Relaxed structures from a DFT study of Zn(iPr)2 adsorbed on bare Cu(111)

They can include metastable forms and reference structures, such as a clean host or a free molecule. Learned potentials proposed many of the starting structures, and made any amorphous part.

The free adsorbate (C6H14Zn), relaxed in rev-vdW-DF2:
21
C6H14Zn
Zn 0.226 0.459 0.098
C -1.344 1.003 -2.288
C -1.268 1.366 -0.8
C -2.605 1.091 -0.1
H -2.171 1.544 -2.785
H -1.535 -0.072 -2.436
H -0.42 1.251 -2.831
H -1.055 2.448 -0.72
H -2.867 0.021 -0.128
H -3.431 1.633 -0.598
H -2.6 1.401 0.956
C 2.442 -1.421 0.03
C 1.705 -0.476 0.988
C 1.236 -1.225 2.242
H 3.291 -1.916 0.537
H 2.847 -0.898 -0.85
H 1.782 -2.223 -0.339
H 2.413 0.312 1.305
H 0.509 -2.016 1.995
H 0.761 -0.56 2.978
H 2.085 -1.722 2.748

The free adsorbate (C6H14Zn), relaxed in vdW-DF2:
21
C6H14Zn
Zn 0.237 0.483 0.103
C -1.369 1 -2.313
C -1.294 1.394 -0.819
C -2.635 1.118 -0.1
H -2.192 1.525 -2.817
H -1.55 -0.072 -2.438
H -0.448 1.243 -2.85
H -1.088 2.469 -0.758
H -2.882 0.052 -0.105
H -3.462 1.641 -0.598
H -2.62 1.447 0.942
C 2.48 -1.428 0.033
C 1.74 -0.487 1.012
C 1.247 -1.255 2.26
H 3.317 -1.934 0.532
H 2.889 -0.89 -0.827
H 1.817 -2.209 -0.352
H 2.444 0.287 1.341
H 0.519 -2.028 1.996
H 0.772 -0.594 2.99
H 2.081 -1.759 2.766

A slab (C6Cu108H14Zn), relaxed in rev-vdW-DF2 with the first 54 atoms held:
129
Lattice="13.2553 0 0 -6.6277 11.4794 0 0 0 30.399" pbc="T T F"
Cu 2.946 0 5.066
Cu 7.364 0 5.066
Cu 11.783 0 5.066
Cu 0.737 1.276 5.066
Cu 5.155 1.276 5.066
Cu 9.574 1.276 5.066
Cu -1.473 2.551 5.066
Cu 2.946 2.551 5.066
Cu 7.364 2.551 5.066
Cu 0.737 3.826 5.066
Cu 5.155 3.826 5.066
Cu 9.574 3.826 5.066
Cu -1.473 5.102 5.066
Cu 2.946 5.102 5.066
Cu 7.364 5.102 5.066
Cu -3.682 6.378 5.066
Cu 0.737 6.378 5.066
Cu 5.155 6.378 5.066
Cu -1.473 7.654 5.066
Cu 2.946 7.654 5.066
Cu 7.364 7.654 5.066
Cu -3.682 8.928 5.066
Cu 0.737 8.928 5.066
Cu 5.155 8.928 5.066
Cu -5.891 10.204 5.066
Cu -1.473 10.204 5.066
Cu 2.946 10.204 5.066
Cu 1.473 0 7.15
Cu 5.891 0 7.15
Cu 10.309 0 7.15
Cu -0.737 1.276 7.15
Cu 3.682 1.276 7.15
Cu 8.1 1.276 7.15
Cu 1.473 2.551 7.15
Cu 5.891 2.551 7.15
Cu 10.309 2.551 7.15
Cu -0.737 3.826 7.15
Cu 3.682 3.826 7.15
Cu 8.1 3.826 7.15
Cu -2.946 5.102 7.15
Cu 1.473 5.102 7.15
Cu 5.891 5.102 7.15
Cu -0.737 6.378 7.15
Cu 3.682 6.378 7.15
Cu 8.1 6.378 7.15
Cu -2.946 7.654 7.15
Cu 1.473 7.654 7.15
Cu 5.891 7.654 7.15
Cu -5.155 8.928 7.15
Cu -0.737 8.928 7.15
Cu 3.682 8.928 7.15
Cu -2.946 10.204 7.15
Cu 1.473 10.204 7.15
Cu 5.891 10.204 7.15
Cu 2.217 1.281 9.249
Cu 6.614 1.26 9.216
Cu 11.04 1.256 9.222
Cu -0.005 2.53 9.216
Cu 4.389 2.533 9.244
Cu 8.831 2.533 9.218
Cu 2.209 3.789 9.248
Cu 6.614 3.804 9.22
Cu 11.037 3.809 9.219
Cu -0.007 5.084 9.215
Cu 4.406 5.081 9.216
Cu 8.827 5.084 9.219
Cu -2.219 6.359 9.22
Cu 2.197 6.355 9.218
Cu 6.619 6.357 9.215
Cu -0.012 7.64 9.217
Cu 4.406 7.635 9.215
Cu 8.826 7.639 9.223
Cu -2.223 8.911 9.22
Cu 2.199 8.913 9.219
Cu 6.616 8.907 9.209
Cu -4.426 10.188 9.196
Cu -0.011 10.188 9.217
Cu 4.413 10.188 9.223
Cu -2.231 11.464 9.225
Cu 2.2 11.462 9.22
Cu 6.619 11.463 9.192
Cu 7.341 10.156 11.239
Cu 5.15 1.236 11.265
Cu 9.563 1.248 11.29
Cu 0.715 1.252 11.266
Cu 7.357 2.523 11.282
Cu 11.766 2.526 11.29
Cu 0.706 3.803 11.27
Cu 5.156 3.809 11.276
Cu 9.561 3.799 11.29
Cu -1.49 5.079 11.29
Cu 2.927 5.098 11.269
Cu 7.354 5.076 11.289
Cu 9.557 6.35 11.29
Cu 0.714 6.358 11.28
Cu 5.145 6.36 11.278
Cu -1.491 7.629 11.288
Cu 2.929 7.637 11.284
Cu 7.347 7.621 11.289
Cu -3.701 8.9 11.299
Cu 0.719 8.905 11.289
Cu 5.138 8.899 11.29
Cu -1.489 10.174 11.284
Cu 2.933 10.179 11.291
Cu -3.717 11.437 11.303
Cu 0.727 11.452 11.287
Cu 5.147 11.451 11.301
Cu 2.969 2.563 11.571
Zn -5.381 11.332 13.3
C 3.134 2.78 13.611
H 2.11 2.433 13.836
H 2.545 4.895 13.77
H 4.017 0.784 13.92
H 4.297 4.609 13.928
H 5.185 2.123 13.996
C 4.149 1.831 14.236
C 3.302 4.192 14.154
H 12.181 0.916 14.985
H 0.257 2.067 15.231
H 6.059 9.789 15.207
H 4.052 1.86 15.341
H 3.202 4.178 15.259
C -5.753 11.434 15.255
C -0.126 1.076 15.524
H 7.722 9.269 15.562
H 1.842 0.183 15.734
C 6.99 10.075 15.725
H -0.374 1.124 16.602
H 6.76 10.101 16.807

A slab (C6Cu108H14Zn), relaxed in vdW-DF2 with the first 54 atoms held:
129
Lattice="13.7917 0 0 -6.8958 11.9439 0 0 0 31.629" pbc="T T F"
Cu 3.065 0 5.271
Cu 7.662 0 5.271
Cu 12.259 0 5.271
Cu 0.766 1.327 5.271
Cu 5.363 1.327 5.271
Cu 9.961 1.327 5.271
Cu -1.533 2.655 5.271
Cu 3.065 2.655 5.271
Cu 7.662 2.655 5.271
Cu 0.767 3.981 5.271
Cu 5.363 3.981 5.271
Cu 9.961 3.981 5.271
Cu -1.533 5.308 5.271
Cu 3.065 5.308 5.271
Cu 7.662 5.308 5.271
Cu -3.831 6.636 5.271
Cu 0.766 6.636 5.271
Cu 5.363 6.636 5.271
Cu -1.533 7.963 5.271
Cu 3.065 7.963 5.271
Cu 7.662 7.963 5.271
Cu -3.831 9.289 5.271
Cu 0.767 9.289 5.271
Cu 5.363 9.289 5.271
Cu -6.13 10.617 5.271
Cu -1.533 10.617 5.271
Cu 3.065 10.617 5.271
Cu 1.533 0 7.439
Cu 6.13 0 7.439
Cu 10.726 0 7.439
Cu -0.766 1.327 7.439
Cu 3.831 1.327 7.439
Cu 8.428 1.327 7.439
Cu 1.533 2.655 7.439
Cu 6.13 2.655 7.439
Cu 10.726 2.655 7.439
Cu -0.766 3.981 7.439
Cu 3.831 3.981 7.439
Cu 8.428 3.981 7.439
Cu -3.065 5.308 7.439
Cu 1.533 5.308 7.439
Cu 6.13 5.308 7.439
Cu -0.767 6.636 7.439
Cu 3.831 6.636 7.439
Cu 8.428 6.636 7.439
Cu -3.065 7.963 7.439
Cu 1.533 7.963 7.439
Cu 6.13 7.963 7.439
Cu -5.363 9.289 7.439
Cu -0.767 9.289 7.439
Cu 3.831 9.289 7.439
Cu -3.065 10.617 7.439
Cu 1.533 10.617 7.439
Cu 6.13 10.617 7.439
Cu 2.3 1.325 9.629
Cu 6.875 1.303 9.583
Cu 11.48 1.3 9.59
Cu -0.001 2.616 9.597
Cu 4.55 2.627 9.626
Cu 9.181 2.626 9.588
Cu 2.296 3.926 9.624
Cu 6.876 3.948 9.587
Cu 11.481 3.952 9.587
Cu -0.01 5.276 9.585
Cu 4.58 5.273 9.583
Cu 9.178 5.279 9.59
Cu -2.312 6.604 9.59
Cu 2.279 6.603 9.583
Cu 6.88 6.603 9.584
Cu -0.018 7.938 9.586
Cu 4.579 7.931 9.584
Cu 9.179 7.937 9.591
Cu -2.316 9.263 9.589
Cu 2.283 9.263 9.589
Cu 6.88 9.261 9.579
Cu -4.61 10.593 9.564
Cu -0.019 10.592 9.585
Cu 4.584 10.591 9.591
Cu -2.334 11.923 9.598
Cu 2.281 11.917 9.59
Cu 6.884 11.921 9.565
Cu 5.348 1.275 11.716
Cu 7.644 2.612 11.743
Cu 0.733 3.938 11.73
Cu 9.942 3.936 11.749
Cu 5.361 3.955 11.73
Cu 3.044 5.297 11.708
Cu 0.738 6.599 11.738
Cu 5.345 6.601 11.743
Cu 9.939 6.59 11.749
Cu -1.556 7.922 11.749
Cu 3.038 7.933 11.746
Cu 7.636 7.912 11.746
Cu 5.336 9.242 11.746
Cu 0.738 9.251 11.748
Cu 7.626 10.547 11.698
Cu -1.557 10.575 11.745
Cu 0.746 11.902 11.748
Cu 0.742 1.282 11.758
Cu 9.939 1.287 11.75
Cu 12.238 2.612 11.751
Cu -1.556 5.268 11.75
Cu 7.647 5.267 11.75
Cu -3.853 9.238 11.752
Cu 3.039 10.577 11.75
Cu -3.868 11.891 11.772
Cu 5.333 11.9 11.75
Cu 3.093 2.69 12.281
Zn -5.526 11.697 13.834
C 3.139 2.831 14.369
H 2.329 4.869 14.528
H 4.234 0.939 14.644
H 2.165 2.382 14.583
H 5.249 2.382 14.742
H 4.092 4.784 14.661
C 3.159 4.268 14.906
C 4.26 1.979 14.978
H 12.826 0.505 15.766
H 6.671 9.863 15.784
C -5.827 11.632 15.854
H 0.279 1.737 16.003
H 3.079 4.249 16.004
H -5.41 9.479 16.003
H 4.164 1.976 16.075
C -0.008 0.712 16.255
C 7.598 10.195 16.263
H -4.863 11.911 16.291
H -0.185 0.676 17.339
H 7.44 10.134 17.348
